Relaxed structures from a DFT study of interstitial O near the interface of amorphous Al2O3 on amorphous InGaZnO4

They can include metastable forms and reference structures, such as a clean host or a free molecule. Learned potentials proposed many of the starting structures, and made any amorphous part.

A periodic cell (Al52Ga20In20O159Zn20, charge -1, net moment 1 μB), relaxed in r2SCAN:
271
Lattice="11 0 0 0 11 0 0 0 25.6374" pbc="T T T"
O 7.623 9.485 0.248
O 0.333 9.919 0.248
Ga 8.335 3.745 0.311
In 2.614 3.944 0.489
Zn 6.927 0.245 0.653
Zn 3.661 0.524 0.723
O 5.761 7.17 0.661
Ga 5.732 5.284 1.092
O 9.011 5.327 1.068
In 3.632 7.513 1.092
O 1.442 7.711 1.137
In 9.463 9.104 1.094
O 5.906 3.234 1.179
In 10.994 6.141 1.172
O 3.876 5.386 1.32
O 3.123 2.211 1.629
O 9.108 2.658 1.604
Zn 0.007 2.881 1.644
O 3.39 9.761 1.576
O 0.449 0.966 1.751
Zn 1.522 9.637 1.851
O 5.672 0.314 2.187
O 0.95 4.456 2.175
O 9.692 7.519 2.537
Ga 5.824 2.093 2.566
O 8.864 10.545 2.577
O 6.435 5.552 2.877
Zn 8.479 5.787 2.925
Ga 10.442 0.309 3.133
O 4.388 7.704 3.097
Ga 2.888 2.013 3.422
In 4.383 9.896 3.449
Zn 8.864 2.833 3.515
O 0.457 9.708 3.497
O 1.12 6.701 3.685
O 7.185 1.979 3.802
O 4.634 2.674 3.886
Zn 5.026 4.698 4.001
Ga 1.352 4.847 3.961
Ga 10.796 7.95 3.967
O 2.958 0.33 4.101
O 9.318 4.535 4.232
Zn 2.948 7.1 4.264
In 6.121 7.357 4.297
O 1.666 2.968 4.355
O 6.177 9.44 4.378
In 7.599 10.943 4.354
O 10.089 1.477 4.485
O 3.218 5.163 4.548
O 7.99 6.932 5.04
Zn 1.674 10.158 5.009
O 3.039 8.818 5.112
Ga 5.698 2.385 5.527
O 6.192 4.182 5.53
Zn 0.081 2.826 5.625
O 0.8 4.839 5.841
O 10.717 8.087 5.758
O 8.899 10.15 5.785
O 6.641 0.922 6.041
In 8.284 4.999 5.953
O 5.093 6.787 6.077
In 2.745 3.982 6.322
O 4.091 2.28 6.538
Zn 0.312 6.473 6.709
In 8.75 8.23 6.69
O 0.957 10.688 6.736
In 3.939 8.26 6.922
In 9.911 0.459 7.027
Zn 2.728 0.868 7.057
O 9.682 2.583 7.087
O 1.44 2.492 7.157
O 4.173 10.365 7.302
Zn 5.617 5.346 7.36
O 9.446 6.245 7.375
O 1.803 7.569 7.576
O 7.423 4.464 7.781
O 6.985 8.775 7.757
Ga 0.873 9.169 7.828
In 6.362 10.816 7.752
O 3.929 4.478 7.971
O 10.149 8.928 8.448
O 8.348 0.398 8.468
In 8.001 2.588 8.526
Ga 4.299 2.704 8.529
O 5.984 1.94 8.617
In 0.2 3.097 8.759
O 3.248 1.151 9.045
Zn 8.51 5.565 9.019
O 4.165 8.285 9.017
O 5.876 6.038 9.248
Ga 3.833 10.179 9.204
O 10.853 1.033 9.254
O 1.929 9.72 9.321
O 9.419 3.876 9.628
Zn 2.234 7.543 9.566
In 6.272 8.094 9.601
O 5.605 10.446 9.822
Zn 1.563 0.525 9.955
O 1.554 3.989 10.023
Ga 9.95 7.987 10.077
O 8.302 7.116 10.176
Ga 4.638 5.26 10.339
O 4.395 3.397 10.381
O 0.446 7.006 10.429
In 9.303 0.273 10.462
Zn 5.947 1.363 10.514
O 7.876 1.818 10.648
O 3.137 6.356 10.753
Ga 2.719 3.083 11.185
O 9.743 9.423 11.275
O 2.034 1.431 11.559
In 9.073 3.174 11.679
In 1.111 5.43 11.701
O 5.897 8.335 11.689
O 3.389 9.307 11.81
O 5.324 5.848 12.023
Zn 7.341 6.518 11.998
Ga 4.205 7.471 11.96
O 5.147 1.116 12.203
Zn 5.153 10.161 12.236
O 10.918 3.694 12.311
O 10.041 1.056 12.416
O 8.069 4.791 12.451
O 2.675 4.22 12.616
Ga 0.847 1.225 12.914
Ga 9.742 9.001 13.091
O 8.247 7.877 13.211
Ga 2.236 9.054 13.258
O 3.1 7.269 13.426
Ga 5.848 2.094 13.533
Zn 4.238 4.924 13.46
O 0.435 8.304 13.511
O 7.717 2.258 13.586
O 0.308 5.675 13.719
O 1.477 10.732 13.794
O 5.799 3.86 13.952
Al 7.642 4.146 14.04
O 6.173 10.101 14.017
Al 10.978 3.991 14.116
O 0.689 2.325 14.348
Ga 6.842 8.398 14.274
O 9.465 10.132 14.533
In 9.295 1.274 14.642
Al 0.441 7.028 14.779
O 9.326 3.669 14.853
O 5.462 7.431 14.958
O 3.05 9.206 15.048
O 7.408 5.604 15.065
O 5.125 1.519 15.195
Al 3.573 7.456 15.243
O 4.007 5.617 15.378
Al 5.924 0.012 15.483
Al 1.875 10.425 15.537
O 1.87 6.751 15.727
O 2.967 3.346 15.792
O 10.037 7.404 15.82
Al 5.745 5.818 15.877
O 7.552 0.631 15.997
O 0.603 4.203 15.989
O 7.838 8.297 15.971
Al 1.336 2.447 16.079
Al 2.373 5.02 16.055
Al 9.751 9.236 16.066
Al 8.447 6.532 16.206
O 2.209 0.934 16.29
Al 4.546 2.807 16.355
O 0.466 9.7 16.388
O 10.464 1.827 16.548
Al 9.773 3.53 16.71
O 5.706 4.124 16.757
O 5.567 9.856 16.77
O 8.985 5.108 17.188
O 3.927 7.616 17.241
O 8.674 10.241 17.241
O 8.069 2.791 17.313
Al 7.169 9.266 17.265
O 6.824 6.293 17.37
Al 7.264 4.345 17.611
Al 8.054 1.069 17.759
O 4.361 1.877 17.848
O 2.487 5.18 17.827
Al 4.256 9.226 17.806
O 2.809 10.136 17.754
O 1.57 2.562 18.047
Al 2.676 1.007 18.12
Al 1.038 9.592 18.096
Al 2.734 6.847 18.303
O 10.385 3.53 18.52
O 1.394 7.934 18.549
O 6.597 0.433 18.649
Al 10.938 1.807 18.708
Al 1.187 4.281 18.691
O 6.912 8.573 18.808
O 10.297 9.14 18.753
O 0.927 0.218 18.857
O 9.362 0.976 18.983
O 0.183 5.741 18.992
Al 7.242 6.788 19.083
Al 9.493 5.045 19.206
O 8.99 6.842 19.247
O 7.516 4.73 19.348
Al 10.746 7.448 19.308
Al 5.196 1.491 19.41
O 4.638 9.312 19.628
Al 9.526 10.389 19.741
O 3.418 0.893 19.858
O 3.496 6.73 19.914
Al 6.433 9.981 19.936
O 6.003 6.419 20.313
O 6.035 2.795 20.418
O 1.97 4.213 20.355
O 0.543 1.929 20.488
O 8.052 10.211 20.615
Al 4.877 7.759 20.741
Al 1.029 0.207 20.755
Al 6.22 4.634 20.758
O 5.614 0.369 20.884
O 2.119 9.759 20.86
Al 3.799 10.483 20.921
O 9.793 4.728 20.956
Al 3.004 5.48 21.045
O 0.128 7.494 21.047
O 10.496 10.419 21.166
Al 1.389 3.002 21.516
O 6.243 8.795 21.509
O 4.446 4.596 21.619
Al 6.648 1.679 21.804
Al 0.092 5.785 21.814
Al 1.703 8.173 21.79
O 3.656 8.213 22.013
O 1.869 6.273 22.14
Al 7.656 9.609 22.213
O 8.313 2.342 22.253
O 7.235 4.868 22.292
Al 8.908 4.184 22.392
O 2.777 2.463 22.53
O 1.088 0.477 22.578
O 0.495 3.983 22.643
O 3.922 10.916 22.744
Al 4.215 3.406 22.915
Al 10.678 10.258 22.927
O 7.034 0.109 23.035
O 5.681 2.443 23.11
O 9.846 5.934 23.122
O 9.125 9.078 23.053
Al 2.558 0.861 23.345
O 0.83 8.861 23.301
O 5.08 6.431 23.606
Al 4.198 7.897 23.642
Al 6.634 5.758 23.711
Al 5.394 10.814 23.73
Al 9.339 7.455 23.798
Al 8.749 1.718 23.876
O 10.055 0.543 24.21
O 9.36 3.535 24.204
O 7.631 7.166 24.203
Al 0.141 3.947 24.335
O 5.413 9.116 24.268
O 4.123 3.512 24.682
O 2.884 8.03 24.772
O 2.23 0.542 25.006
Al 5.768 2.666 25.008
Al 1.103 8.391 25.034
O 6.743 4.597 25.086
O 5.225 0.839 25.169
O 7.544 1.95 25.18
O 1.043 5.159 25.216
Al 6.615 8.218 25.224
O 0.639 2.587 25.349
O 10.317 7.67 25.262
Al 0.517 0.753 25.523

A periodic cell (Al52Ga20In20O159Zn20), relaxed in r2SCAN:
271
Lattice="11 0 0 0 11 0 0 0 25.6374" pbc="T T T"
O 7.632 9.476 0.241
O 0.343 9.917 0.246
Ga 8.354 3.733 0.318
In 2.623 3.939 0.492
Zn 6.986 0.243 0.706
Zn 3.628 0.534 0.71
O 5.772 7.167 0.677
Ga 5.742 5.278 1.091
O 9.029 5.311 1.086
In 3.642 7.506 1.089
O 1.456 7.718 1.145
In 9.472 9.103 1.075
O 5.901 3.219 1.187
In 0.008 6.141 1.181
O 3.887 5.376 1.326
O 3.131 2.201 1.647
O 9.12 2.646 1.626
Zn 0.02 2.883 1.647
O 3.402 9.797 1.601
O 0.447 0.963 1.762
Zn 1.525 9.645 1.854
O 0.971 4.454 2.175
O 5.845 0.289 2.346
O 9.673 7.53 2.528
O 8.839 10.587 2.517
Ga 5.842 2.112 2.592
O 6.434 5.534 2.884
Zn 8.48 5.794 2.936
Ga 10.413 0.31 3.13
O 4.36 7.689 3.099
Ga 2.873 2.02 3.44
Zn 8.893 2.847 3.531
O 0.432 9.714 3.487
In 4.328 9.88 3.496
O 1.079 6.699 3.677
O 7.191 2.078 3.851
O 4.625 2.682 3.897
Zn 5.002 4.699 3.981
Ga 1.345 4.855 3.967
Ga 10.765 7.963 3.961
O 2.938 0.351 4.15
O 9.367 4.545 4.246
Zn 2.903 7.104 4.242
In 7.451 10.934 4.21
In 6.088 7.328 4.309
O 1.65 2.986 4.365
O 10.116 1.45 4.54
O 6.087 9.398 4.462
O 3.211 5.176 4.559
O 7.97 6.907 5.027
Zn 1.623 10.177 5.02
O 2.977 8.821 5.094
Ga 5.695 2.414 5.531
Zn 0.108 2.906 5.649
O 6.162 4.226 5.561
O 8.795 10.113 5.621
O 10.683 8.114 5.751
O 0.827 4.891 5.87
O 6.601 0.913 5.988
In 8.315 4.994 5.959
O 5.055 6.796 6.102
In 2.761 4.049 6.369
O 4.093 2.338 6.567
In 9.796 0.535 6.715
Zn 0.3 6.523 6.723
In 8.72 8.246 6.652
O 0.87 10.745 6.72
In 3.885 8.283 6.903
Zn 2.702 0.913 7.048
O 9.68 2.652 7.049
O 1.459 2.545 7.183
Zn 5.638 5.352 7.336
O 4.135 10.391 7.268
O 9.431 6.261 7.377
O 1.756 7.65 7.578
O 6.979 8.788 7.732
In 6.371 10.821 7.701
O 7.423 4.47 7.785
Ga 0.808 9.255 7.85
O 3.952 4.512 8.045
O 8.402 0.428 8.345
In 8.019 2.583 8.517
Ga 4.309 2.697 8.549
O 10.101 8.937 8.463
O 5.997 1.934 8.613
In 0.195 3.104 8.781
Zn 8.51 5.57 9.024
O 4.141 8.311 9.001
O 3.253 1.152 9.051
O 5.864 6.059 9.221
Ga 3.826 10.21 9.163
O 1.911 9.753 9.327
O 10.895 1.105 9.369
O 9.399 3.878 9.636
Zn 2.189 7.603 9.556
In 6.255 8.118 9.566
O 5.619 10.429 9.774
Zn 1.59 0.546 10.019
O 1.548 4.015 10.045
Ga 9.918 7.994 10.079
Ga 4.558 5.262 10.223
O 8.27 7.123 10.173
In 9.332 0.244 10.394
O 4.379 3.398 10.395
O 0.422 7.023 10.425
Zn 5.973 1.313 10.496
O 7.896 1.76 10.611
O 3.111 6.389 10.71
Ga 2.705 3.102 11.207
O 9.73 9.426 11.284
O 2.058 1.451 11.623
In 9.05 3.126 11.688
In 1.068 5.458 11.697
O 5.867 8.307 11.659
O 3.376 9.31 11.836
Ga 4.166 7.48 11.918
O 5.304 5.832 11.957
Zn 7.321 6.537 11.986
O 5.153 1.102 12.175
O 10.882 3.729 12.304
Zn 5.123 10.153 12.294
O 8.076 4.812 12.419
O 10.02 1.071 12.463
O 2.679 4.292 12.604
Ga 0.833 1.214 12.951
Ga 9.726 9.002 13.105
O 8.218 7.888 13.201
Ga 2.211 9.047 13.278
Zn 4.24 4.998 13.441
O 3.112 7.239 13.413
Ga 5.814 2.126 13.497
O 7.682 2.303 13.526
O 0.425 8.292 13.51
O 0.294 5.681 13.727
O 1.459 10.72 13.823
O 5.785 3.911 13.892
Al 7.652 4.169 14.017
O 6.162 10.103 14.013
Al 10.976 3.994 14.122
O 0.79 2.396 14.316
Ga 6.846 8.409 14.315
In 9.204 1.253 14.642
O 9.457 10.114 14.557
O 9.319 3.655 14.83
Al 0.426 7.029 14.797
O 5.458 7.409 14.933
O 3.042 9.185 15.039
O 5.086 1.538 15.139
O 7.417 5.611 15.052
Al 3.579 7.446 15.247
O 4.009 5.605 15.376
Al 5.939 0.056 15.475
Al 1.881 10.41 15.566
O 1.873 6.744 15.717
O 2.968 3.349 15.807
O 10.028 7.41 15.841
Al 5.754 5.808 15.874
O 7.53 0.674 15.961
O 0.593 4.207 16.002
O 7.812 8.295 15.986
Al 1.342 2.441 16.067
Al 2.365 5.015 16.058
Al 9.755 9.249 16.109
Al 8.442 6.532 16.22
O 2.221 0.931 16.291
Al 4.543 2.794 16.348
O 0.48 9.681 16.418
O 10.47 1.816 16.481
Al 9.786 3.516 16.699
O 5.732 4.096 16.719
O 5.574 9.873 16.748
O 8.989 5.091 17.178
O 3.952 7.607 17.231
O 8.095 2.768 17.322
Al 7.188 9.311 17.279
O 8.734 10.17 17.342
O 6.826 6.263 17.369
Al 7.277 4.32 17.606
Al 8.09 1.013 17.709
O 2.827 10.119 17.741
O 4.384 1.857 17.836
O 2.498 5.173 17.829
Al 4.287 9.222 17.8
O 1.576 2.551 18.048
Al 2.689 0.996 18.121
Al 1.073 9.57 18.123
Al 2.78 6.831 18.309
O 10.394 3.513 18.512
O 1.427 7.896 18.545
O 6.623 0.397 18.636
Al 10.96 1.801 18.738
Al 1.204 4.263 18.69
O 6.885 8.55 18.793
O 10.383 9.115 18.837
O 0.958 0.214 18.863
O 9.384 0.977 18.974
O 0.189 5.71 19.008
Al 7.247 6.78 19.075
Al 9.491 5.018 19.213
O 9.002 6.829 19.235
O 7.53 4.707 19.346
Al 10.772 7.416 19.303
Al 5.223 1.47 19.398
O 4.641 9.3 19.633
Al 9.525 10.379 19.718
O 3.446 0.883 19.85
O 3.526 6.709 19.921
Al 6.443 9.958 19.934
O 6.023 6.401 20.318
O 6.044 2.778 20.423
O 1.986 4.203 20.358
O 0.559 1.922 20.501
O 8.062 10.179 20.607
Al 4.898 7.746 20.745
Al 1.03 0.193 20.761
Al 6.235 4.617 20.76
O 5.635 0.352 20.881
O 2.133 9.752 20.863
Al 3.819 10.48 20.923
O 9.797 4.705 20.967
Al 3.028 5.462 21.049
O 0.167 7.456 21.044
O 10.487 10.43 21.166
Al 1.411 2.993 21.523
O 6.253 8.778 21.515
O 4.461 4.577 21.635
Al 6.653 1.659 21.806
Al 0.103 5.743 21.834
Al 1.734 8.172 21.802
O 3.667 8.195 22.018
O 1.881 6.264 22.136
Al 7.668 9.595 22.212
O 8.315 2.327 22.257
O 7.237 4.849 22.303
Al 8.902 4.157 22.397
O 2.792 2.445 22.532
O 1.097 0.459 22.581
O 0.524 3.981 22.651
O 3.945 10.908 22.757
Al 4.231 3.382 22.925
Al 10.681 10.248 22.923
O 7.054 0.096 23.046
O 5.685 2.399 23.129
O 9.861 5.921 23.131
O 9.138 9.059 23.052
Al 2.567 0.844 23.341
O 0.839 8.848 23.297
O 5.087 6.42 23.627
Al 4.215 7.893 23.649
Al 6.642 5.744 23.722
Al 9.349 7.439 23.805
Al 5.415 10.812 23.76
Al 8.745 1.695 23.878
O 10.06 0.532 24.214
O 9.367 3.521 24.203
O 7.642 7.15 24.213
Al 0.146 3.946 24.341
O 5.425 9.107 24.275
O 4.132 3.486 24.694
O 2.896 8.034 24.776
O 2.224 0.541 25.001
Al 5.777 2.642 25.03
Al 1.113 8.387 25.035
O 6.754 4.587 25.102
O 5.25 0.809 25.232
O 7.558 1.942 25.197
O 1.053 5.157 25.22
Al 6.625 8.207 25.228
O 10.334 7.661 25.263
O 0.643 2.585 25.356
Al 0.511 0.751 25.523

A periodic cell (Al52Ga20In20O159Zn20, charge -2), relaxed in r2SCAN:
271
Lattice="11 0 0 0 11 0 0 0 25.6374" pbc="T T T"
Ga 8.311 3.728 0.304
O 7.597 9.47 0.251
O 0.3 9.915 0.263
In 2.588 3.937 0.479
Zn 6.893 0.228 0.623
Zn 3.61 0.515 0.684
O 5.743 7.174 0.671
Ga 5.715 5.285 1.086
O 8.989 5.307 1.079
In 10.965 6.133 1.149
In 3.607 7.503 1.078
O 1.411 7.703 1.125
In 9.435 9.085 1.092
O 5.881 3.217 1.179
O 3.857 5.378 1.303
O 3.104 2.197 1.613
O 9.086 2.647 1.61
Zn 10.987 2.879 1.642
O 3.382 9.759 1.563
O 0.427 0.965 1.757
Zn 1.513 9.626 1.84
O 5.721 0.284 2.219
O 0.936 4.457 2.167
O 9.687 7.498 2.543
Ga 5.844 2.074 2.564
O 8.875 10.526 2.579
O 6.433 5.532 2.874
Zn 8.481 5.759 2.948
Ga 10.449 0.284 3.148
O 4.38 7.685 3.084
Ga 2.89 1.999 3.409
In 4.388 9.872 3.431
Zn 8.877 2.81 3.527
O 0.47 9.69 3.501
O 1.147 6.706 3.68
O 7.202 1.965 3.804
O 4.641 2.648 3.879
Ga 1.385 4.854 3.941
Zn 5.055 4.659 4.008
Ga 10.804 7.934 3.962
O 2.966 0.314 4.074
O 1.676 2.974 4.337
O 9.337 4.506 4.254
Zn 2.965 7.095 4.282
In 6.108 7.314 4.307
In 7.564 10.899 4.304
O 6.168 9.385 4.369
O 10.122 1.442 4.527
O 3.251 5.154 4.535
Zn 1.706 10.139 5.003
O 7.976 6.881 5.064
O 3.076 8.81 5.126
Ga 5.698 2.352 5.527
O 6.219 4.14 5.538
Zn 0.089 2.902 5.612
O 8.889 10.113 5.726
O 0.843 4.866 5.829
O 10.709 8.062 5.751
O 6.588 0.846 5.989
In 8.302 4.95 5.989
O 5.094 6.778 6.11
In 2.775 3.981 6.315
O 4.095 2.261 6.542
Zn 0.334 6.481 6.728
In 8.755 8.213 6.692
O 0.968 10.682 6.704
In 9.92 0.518 6.857
O 9.66 2.651 7.026
In 3.945 8.257 6.959
Zn 2.714 0.872 7.09
O 1.448 2.509 7.134
O 4.177 10.355 7.332
Zn 5.638 5.374 7.413
O 9.469 6.218 7.391
O 1.817 7.601 7.586
In 6.386 10.79 7.741
O 7.411 4.467 7.829
O 7.013 8.751 7.805
Ga 0.873 9.205 7.851
O 3.959 4.471 7.955
O 8.396 0.397 8.346
In 8.03 2.573 8.535
Ga 4.343 2.701 8.527
O 10.154 8.899 8.454
O 6.011 1.892 8.596
In 0.228 3.076 8.765
Zn 8.575 5.512 9.046
O 10.923 0.986 9.095
O 3.277 1.154 9.069
O 4.182 8.293 9.072
Ga 3.846 10.189 9.233
O 5.866 6.087 9.303
O 1.932 9.734 9.337
O 9.454 3.817 9.644
Zn 2.245 7.561 9.587
In 6.294 8.126 9.687
O 5.652 10.394 9.836
Zn 1.562 0.546 10.004
O 1.627 3.916 10.022
Ga 9.97 7.929 10.066
O 8.304 7.069 10.195
In 9.392 0.187 10.307
O 4.471 3.41 10.356
Ga 4.669 5.266 10.404
O 0.463 6.933 10.368
Zn 6.024 1.325 10.516
O 7.93 1.715 10.586
O 3.166 6.383 10.794
Ga 2.819 3.017 11.187
O 9.703 9.352 11.236
O 2.116 1.393 11.604
In 1.165 5.37 11.662
In 9.126 2.971 11.752
O 3.367 9.344 11.787
O 5.893 8.429 11.937
Zn 7.475 6.367 11.987
Ga 4.205 7.494 11.995
O 10.208 1.05 12.082
O 5.384 5.891 12.068
O 5.218 1.212 12.201
O 10.9 3.766 12.307
Zn 4.983 10.315 12.327
O 8.073 4.639 12.414
O 2.797 4.215 12.555
Ga 0.839 1.259 12.933
Ga 9.769 8.959 13.062
O 8.261 7.794 13.202
Ga 2.25 9.128 13.28
O 0.504 8.294 13.385
Zn 4.328 4.83 13.477
O 3.205 7.372 13.501
O 7.873 2.19 13.642
Ga 5.97 1.982 13.667
O 0.549 5.673 13.702
O 1.452 10.765 13.823
Ga 6.675 8.453 13.85
O 5.883 3.783 14.012
O 6.087 10.171 14.041
Al 0.002 4.041 14.108
Al 7.716 4.106 14.06
O 0.778 2.432 14.31
O 9.421 10.07 14.443
Al 0.562 7.074 14.708
O 9.364 3.876 14.876
O 7.388 5.63 15.021
In 9.047 1.043 15.121
O 4.832 1.428 15.08
O 3.06 9.282 15.071
O 5.61 7.625 15.211
O 4.078 5.69 15.346
Al 3.603 7.541 15.312
Al 5.772 -0.001 15.584
O 10.118 7.379 15.636
Al 1.839 10.464 15.577
O 2.978 3.424 15.798
O 1.935 6.821 15.753
Al 5.777 5.698 15.864
O 7.13 0.961 16.006
O 0.62 4.295 16.017
Al 8.594 6.555 16.005
Al 1.324 2.52 16.063
Al 2.384 5.079 16.065
Al 9.616 9.269 16.115
O 7.999 8.266 16.178
O 2.158 0.997 16.294
Al 4.519 2.741 16.303
O 0.447 9.645 16.336
O 10.528 1.959 16.541
Al 9.785 3.632 16.699
O 5.74 4.05 16.735
O 5.413 9.784 16.793
Al 6.402 8.249 16.912
O 8.976 10.685 16.935
O 8.87 5.202 17.187
O 8.173 2.792 17.316
O 3.917 7.691 17.296
O 6.542 6.418 17.375
Al 7.274 4.24 17.625
Al 7.953 0.985 17.685
O 4.304 1.888 17.833
O 2.475 5.234 17.84
O 2.684 10.207 17.754
Al 4.117 9.329 17.888
Al 2.595 1.074 18.124
O 1.533 2.617 18.07
Al 0.921 9.615 18.064
Al 2.695 6.895 18.331
O 10.354 3.614 18.518
O 1.377 7.992 18.593
O 6.5 0.485 18.654
Al 10.828 1.85 18.677
Al 1.145 4.332 18.679
O 6.69 8.511 18.69
O 10.23 9.129 18.712
O 0.807 0.246 18.848
O 9.245 1.051 19.035
O 0.131 5.806 18.971
Al 7.172 6.799 19.108
Al 9.45 5.103 19.221
O 7.441 4.763 19.318
O 8.914 6.866 19.338
Al 10.687 7.499 19.331
Al 5.146 1.51 19.397
O 4.536 9.365 19.662
Al 9.473 10.42 19.653
Al 6.391 9.987 19.761
O 3.362 0.939 19.857
O 3.46 6.753 19.934
O 5.977 2.823 20.417
O 1.911 4.264 20.361
O 5.949 6.415 20.359
O 0.483 1.962 20.477
O 7.994 10.107 20.495
Al 0.938 0.234 20.736
Al 4.84 7.791 20.742
Al 6.16 4.646 20.765
O 5.575 0.377 20.882
O 2.065 9.81 20.887
Al 3.755 10.536 20.924
O 9.755 4.741 20.959
Al 2.962 5.509 21.067
O 0.09 7.512 21.067
O 10.404 10.441 21.138
Al 1.341 3.024 21.495
O 6.175 8.788 21.515
O 4.39 4.602 21.645
Al 6.603 1.682 21.769
Al 0.056 5.8 21.822
Al 1.666 8.201 21.789
O 3.599 8.218 22.021
Al 7.608 9.603 22.122
O 8.267 2.349 22.24
O 1.825 6.292 22.165
O 7.191 4.861 22.297
Al 8.868 4.182 22.387
O 2.72 2.463 22.521
O 1 0.498 22.573
O 0.454 3.989 22.642
O 3.874 10.933 22.751
Al 4.17 3.384 22.908
Al 10.608 10.259 22.894
O 7.029 0.111 23.004
O 9.063 9.075 23.017
O 5.639 2.421 23.104
O 9.807 5.935 23.13
Al 2.485 0.856 23.324
O 0.779 8.883 23.303
O 5.042 6.444 23.646
Al 4.163 7.914 23.637
Al 6.594 5.757 23.711
Al 5.374 10.823 23.696
Al 9.295 7.465 23.777
Al 8.687 1.69 23.85
O 9.995 0.525 24.218
O 9.318 3.524 24.2
O 7.598 7.156 24.208
Al 0.099 3.934 24.328
O 5.378 9.131 24.269
O 4.088 3.492 24.678
O 2.848 8.048 24.772
O 2.174 0.534 24.99
Al 5.734 2.655 25.004
Al 1.065 8.401 25.023
O 6.709 4.593 25.09
O 5.201 0.822 25.168
O 7.508 1.944 25.175
O 1.012 5.142 25.208
O 10.278 7.673 25.249
Al 6.579 8.216 25.209
O 0.594 2.576 25.348
Al 0.463 0.743 25.516
